Crystal record: BeCu2ZrS4 (P1)

This crystal was derived from BeCu2SnS4 (I-42m; itself a constructed crystal) by replacing Sn by Zr, then rearranging the Cu and Zr atoms into a pattern of space group P1.

The geometry is from HSE06 (VASP, 500 eV cutoff). Values from r2SCAN (VASP) follow a separate relaxation.

Computing times, on virtual CPUs of a shared Intel Xeon server
Method | k-points | One run
HSE06 (VASP) | 3×3×2 | 16 min on 16 CPUs
r2SCAN (VASP) | 5×5×4 | 5.3 min on 16 CPUs
mBEEF (VASP) | 5×5×4 | 6.6 min on 12 CPUs
B1WC (VASP) | 3×3×2 | 9.4 min on 16 CPUs
One run is the wall time to compute the 16-atom cell from scratch, at fixed geometry with those k-points, plus any analysis of its bands, orbitals and charges, which differs between methods. Semilocal runs correct the energies, forces and stresses of HSE06 (VASP) and B1WC (VASP) for a coarse k-mesh, and a single run's time leaves them out.

An atom moved by 1.1 Å as the cell relaxed, so its bonds may not be those that it was built with. The cell's proportions changed by 31% as it relaxed. The formation energy's elemental references include the S8 molecule. The HSE06 k-mesh is coarse, which can put its gap about 0.05 eV off.

The crystal is triclinic (P1). Its primitive cell in extended XYZ format, in Å:
16
Lattice="3.1499 3.157 -4.4794 2.9792 3.0111 4.311 5.2284 -5.2675 -0.0147" pbc="T T T"
Be 0.635 0.568 -0.01
Be 5.392 0.216 0.19
S 6.564 -1.007 1.386
S 4.632 2.032 -3.734
S 9.573 -0.863 -0.736
S 4.337 -0.732 -1.353
S 4.174 1.344 1.47
S 7.366 -0.659 -3.726
S 1.723 1.602 -1.328
S 6.903 1.698 -0.588
Cu 5.681 3.042 -1.954
Cu 6.109 -1.8 -2.227
Cu 8.343 0.645 -2.1
Cu 2.927 2.873 0.151
Zr 5.702 3.373 0.996
Zr 5.741 0.287 3.324

Band gap (eV): HSE06 gives 1.82, r2SCAN gives 0.95
Formation energy (eV/atom): HSE06 gives −0.998, r2SCAN gives −1.030
Volume per atom (Å³): HSE06 gives 17.72, r2SCAN gives 17.60

In HSE06 the gap is indirect; the valence edge is mainly S p and Cu d.

At 0 K, the machine-learned potential PET-MAD-S 1.6 finds no imaginary vibration in a supercell of 64 atoms. In HSE06 another ordering, of space group Ama2, lies 12 meV/atom lower.